Relaxed structures from a DFT study of Ga on Al's site next to interstitial H in Al2O3 (R-3c)

They can include metastable forms, forms that only their symmetry keeps from distorting, and reference structures, such as a clean host or a free molecule. Many lattices were held, and may come from another functional. Learned potentials proposed many of the starting structures, and made any amorphous part.

A supercell with the defect (31 Al, 1 Ga, 1 H and 48 O atoms, charge -1), relaxed in r2SCAN:
81
Lattice="4.7596 8.2438 0 9.5191 0 0 4.7596 -2.7479 -8.6642" pbc="T T T"
Al 16.659 4.122 -8.501
Al 9.518 -0.002 -8.414
Al 14.281 0 -8.415
Al 11.898 4.125 -8.414
O 5.652 -1.38 -7.581
O 10.47 -1.376 -7.609
O 7.878 -0.083 -7.579
O 12.631 -0.106 -7.577
O 10.25 1.481 -7.577
O 14.995 1.514 -7.608
O 8.053 2.749 -7.608
O 12.814 2.749 -7.577
O 10.231 3.986 -7.608
O 15.012 4.018 -7.608
O 12.647 5.587 -7.58
O 17.391 5.602 -7.608
Al 7.125 1.387 -6.764
Al 9.516 5.478 -6.764
Al 14.297 5.502 -6.764
Al 11.899 1.374 -6.731
Al 11.907 -1.381 -6.267
Al 9.509 2.745 -6.267
Al 14.281 2.759 -6.267
Ga 7.14 -1.374 -5.935
O 9.024 -1.478 -5.458
O 6.286 0.308 -5.459
O 10.87 5.29 -5.46
O 4.037 -1.492 -5.42
O 11.197 0.113 -5.411
O 8.59 1.372 -5.419
O 13.343 1.397 -5.41
O 11.159 2.611 -5.411
O 6.407 2.688 -5.425
O 8.748 4.204 -5.426
O 13.553 4.241 -5.42
O 15.785 5.473 -5.425
Al 4.72 0.017 -4.556
Al 9.554 0.026 -4.555
Al 7.14 4.122 -4.574
Al 11.905 4.079 -4.556
H 7.14 -1.373 -4.353
Al 7.125 1.408 -4.105
Al 11.899 1.374 -4.089
Al 9.498 5.466 -4.105
Al 14.316 5.492 -4.105
O 3.279 0.014 -3.241
O 8.114 0.104 -3.211
O 5.479 1.269 -3.231
O 10.271 1.276 -3.241
O 12.627 2.835 -3.241
O 7.871 2.871 -3.246
O 5.688 4.114 -3.246
O 10.441 4.111 -3.232
O 12.691 5.288 -3.211
O 7.859 5.383 -3.246
O 10.132 6.977 -3.212
O 15.017 6.988 -3.232
Al 11.899 6.87 -2.598
Al 4.755 2.746 -2.39
Al 9.524 2.746 -2.39
Al 7.14 6.875 -2.39
Al 4.752 0 -1.906
Al 9.524 0.007 -1.906
Al 7.14 4.122 -1.931
Al 11.904 4.115 -1.906
O 1.652 -0.108 -1.06
O 6.417 -0.108 -1.112
O 4.028 1.483 -1.061
O 8.797 1.501 -1.075
O 10.982 2.747 -1.06
O 6.224 2.752 -1.084
O 4.042 3.997 -1.074
O 8.786 4.013 -1.085
O 6.412 5.601 -1.085
O 11.164 5.61 -1.113
O 8.582 6.868 -1.074
O 13.36 6.863 -1.112
Al 7.141 1.37 -0.253
Al 4.756 5.497 -0.253
Al 9.523 5.499 -0.253
Al 2.38 1.374 -0.134

A supercell with the defect (31 Al, 1 Ga, 1 H and 48 O atoms, charge -1), relaxed in HSE06:
81
Lattice="4.7596 8.2438 0 9.5191 0 0 4.7596 -2.7479 -8.6642" pbc="T T T"
Al 16.659 4.122 -8.5
Al 9.517 -0.001 -8.413
Al 14.281 -0.001 -8.413
Al 11.899 4.125 -8.413
O 5.653 -1.379 -7.58
O 10.47 -1.376 -7.608
O 7.878 -0.085 -7.578
O 12.631 -0.106 -7.576
O 10.25 1.482 -7.577
O 14.994 1.514 -7.608
O 8.053 2.749 -7.608
O 12.814 2.749 -7.577
O 10.231 3.986 -7.608
O 15.012 4.017 -7.608
O 12.645 5.588 -7.579
O 17.39 5.602 -7.608
Al 7.125 1.387 -6.766
Al 9.515 5.478 -6.766
Al 14.297 5.502 -6.766
Al 11.899 1.374 -6.732
Al 11.907 -1.381 -6.266
Al 9.509 2.745 -6.266
Al 14.281 2.759 -6.266
Ga 7.14 -1.374 -5.935
O 9.02 -1.479 -5.458
O 6.289 0.305 -5.46
O 10.871 5.294 -5.46
O 4.037 -1.492 -5.419
O 11.197 0.113 -5.411
O 8.591 1.372 -5.419
O 13.343 1.397 -5.41
O 11.159 2.612 -5.411
O 6.407 2.687 -5.425
O 8.749 4.204 -5.426
O 13.552 4.241 -5.42
O 15.784 5.474 -5.425
Al 4.721 0.017 -4.557
Al 9.554 0.026 -4.556
Al 7.14 4.122 -4.576
Al 11.904 4.08 -4.557
H 7.14 -1.373 -4.353
Al 7.125 1.407 -4.104
Al 11.899 1.374 -4.087
Al 9.498 5.466 -4.105
Al 14.316 5.492 -4.104
O 3.28 0.014 -3.242
O 8.114 0.103 -3.211
O 5.479 1.269 -3.232
O 10.271 1.275 -3.241
O 12.627 2.836 -3.241
O 7.871 2.87 -3.247
O 5.688 4.115 -3.247
O 10.44 4.111 -3.233
O 12.69 5.288 -3.211
O 7.859 5.383 -3.246
O 10.133 6.978 -3.211
O 15.018 6.988 -3.233
Al 11.899 6.871 -2.598
Al 4.756 2.746 -2.392
Al 9.523 2.745 -2.392
Al 7.14 6.875 -2.392
Al 4.752 0.001 -1.904
Al 9.524 0.007 -1.904
Al 7.14 4.122 -1.93
Al 11.904 4.115 -1.904
O 1.652 -0.109 -1.061
O 6.418 -0.108 -1.112
O 4.028 1.483 -1.061
O 8.797 1.501 -1.074
O 10.982 2.747 -1.06
O 6.223 2.752 -1.085
O 4.042 3.997 -1.074
O 8.786 4.012 -1.085
O 6.412 5.602 -1.085
O 11.164 5.61 -1.112
O 8.582 6.868 -1.074
O 13.36 6.863 -1.111
Al 7.14 1.371 -0.254
Al 4.757 5.498 -0.254
Al 9.523 5.499 -0.254
Al 2.38 1.374 -0.136

A supercell with the defect (31 Al, 1 Ga, 1 H and 48 O atoms, charge -1), relaxed in PBEsol:
81
Lattice="4.7596 8.2438 0 9.5191 0 0 4.7596 -2.7479 -8.6642" pbc="T T T"
Al 16.659 4.122 -8.493
Al 9.518 -0.003 -8.411
Al 14.282 0 -8.412
Al 11.897 4.125 -8.412
O 5.655 -1.379 -7.579
O 10.472 -1.378 -7.611
O 7.877 -0.086 -7.577
O 12.63 -0.107 -7.577
O 10.249 1.483 -7.577
O 14.994 1.516 -7.61
O 8.054 2.749 -7.608
O 12.816 2.749 -7.578
O 10.228 3.985 -7.611
O 15.012 4.016 -7.608
O 12.644 5.59 -7.577
O 17.389 5.603 -7.608
Al 7.126 1.387 -6.766
Al 9.515 5.478 -6.766
Al 14.296 5.501 -6.766
Al 11.899 1.374 -6.733
Al 11.906 -1.381 -6.264
Al 9.51 2.746 -6.265
Al 14.282 2.758 -6.265
Ga 7.14 -1.374 -5.94
O 9.027 -1.476 -5.464
O 6.283 0.309 -5.465
O 10.87 5.286 -5.466
O 4.038 -1.494 -5.42
O 11.197 0.114 -5.411
O 8.588 1.373 -5.419
O 13.342 1.397 -5.41
O 11.16 2.611 -5.41
O 6.409 2.686 -5.426
O 8.748 4.206 -5.427
O 13.554 4.243 -5.42
O 15.783 5.473 -5.426
Al 4.721 0.014 -4.558
Al 9.55 0.027 -4.557
Al 7.14 4.122 -4.574
Al 11.907 4.082 -4.558
H 7.14 -1.374 -4.353
Al 7.123 1.405 -4.104
Al 11.899 1.374 -4.088
Al 9.501 5.466 -4.105
Al 14.315 5.495 -4.104
O 3.281 0.014 -3.241
O 8.113 0.104 -3.209
O 5.478 1.267 -3.231
O 10.27 1.275 -3.24
O 12.627 2.837 -3.24
O 7.87 2.871 -3.246
O 5.688 4.115 -3.246
O 10.443 4.111 -3.232
O 12.692 5.289 -3.21
O 7.859 5.382 -3.246
O 10.132 6.977 -3.21
O 15.016 6.99 -3.232
Al 11.899 6.871 -2.58
Al 4.756 2.747 -2.393
Al 9.523 2.745 -2.393
Al 7.141 6.875 -2.393
Al 4.751 0.002 -1.904
Al 9.526 0.008 -1.904
Al 7.14 4.122 -1.929
Al 11.903 4.113 -1.904
O 1.654 -0.109 -1.061
O 6.42 -0.111 -1.115
O 4.027 1.485 -1.061
O 8.798 1.502 -1.074
O 10.982 2.745 -1.06
O 6.222 2.752 -1.084
O 4.042 3.995 -1.073
O 8.787 4.011 -1.085
O 6.413 5.603 -1.085
O 11.165 5.613 -1.115
O 8.581 6.869 -1.073
O 13.357 6.862 -1.113
Al 7.142 1.371 -0.255
Al 4.756 5.496 -0.255
Al 9.522 5.5 -0.255
Al 2.38 1.374 -0.137

A supercell with the defect (31 Al, 1 Ga, 1 H and 48 O atoms, charge -1), relaxed in RPBE:
81
Lattice="4.7596 8.2438 0 9.5191 0 0 4.7596 -2.7479 -8.6642" pbc="T T T"
Al 16.659 4.122 -8.498
Al 9.518 -0.002 -8.412
Al 14.282 0 -8.412
Al 11.898 4.125 -8.412
O 5.65 -1.38 -7.58
O 10.468 -1.378 -7.611
O 7.879 -0.081 -7.578
O 12.632 -0.103 -7.576
O 10.252 1.479 -7.577
O 14.997 1.513 -7.611
O 12.812 2.749 -7.577
O 8.05 2.75 -7.609
O 10.231 3.989 -7.611
O 15.015 4.019 -7.609
O 12.647 5.586 -7.579
O 17.39 5.599 -7.609
Al 7.126 1.388 -6.767
Al 9.514 5.478 -6.767
Al 14.297 5.501 -6.767
Al 11.899 1.374 -6.733
Al 11.906 -1.381 -6.265
Al 9.51 2.745 -6.265
Al 14.282 2.758 -6.265
Ga 7.14 -1.374 -5.934
O 9.029 -1.472 -5.461
O 6.279 0.309 -5.463
O 10.872 5.283 -5.463
O 4.037 -1.491 -5.42
O 11.196 0.11 -5.41
O 8.592 1.372 -5.42
O 13.345 1.398 -5.409
O 11.157 2.613 -5.41
O 6.406 2.69 -5.427
O 8.746 4.201 -5.427
O 13.552 4.24 -5.421
O 15.788 5.473 -5.426
Al 4.718 0.014 -4.556
Al 9.552 0.029 -4.555
Al 7.14 4.122 -4.573
Al 11.909 4.08 -4.556
H 7.14 -1.374 -4.347
Al 7.122 1.407 -4.104
Al 11.899 1.374 -4.088
Al 9.5 5.464 -4.104
Al 14.317 5.495 -4.104
O 3.276 0.014 -3.24
O 8.11 0.107 -3.209
O 5.48 1.27 -3.231
O 10.272 1.278 -3.239
O 12.629 2.833 -3.24
O 7.873 2.868 -3.246
O 5.685 4.114 -3.246
O 10.439 4.111 -3.231
O 12.696 5.29 -3.209
O 7.86 5.386 -3.246
O 10.131 6.972 -3.21
O 15.018 6.987 -3.231
Al 11.899 6.87 -2.594
Al 4.756 2.746 -2.392
Al 9.523 2.745 -2.392
Al 7.141 6.875 -2.392
Al 4.751 0.002 -1.903
Al 9.526 0.007 -1.902
Al 7.14 4.122 -1.929
Al 11.903 4.113 -1.902
O 1.652 -0.104 -1.061
O 6.418 -0.107 -1.116
O 4.025 1.481 -1.06
O 8.796 1.499 -1.073
O 10.986 2.745 -1.06
O 6.226 2.752 -1.084
O 4.04 3.998 -1.073
O 8.785 4.014 -1.085
O 6.411 5.599 -1.085
O 11.163 5.609 -1.116
O 8.585 6.869 -1.073
O 13.361 6.862 -1.115
Al 7.141 1.37 -0.255
Al 4.756 5.497 -0.255
Al 9.523 5.5 -0.256
Al 2.38 1.374 -0.136
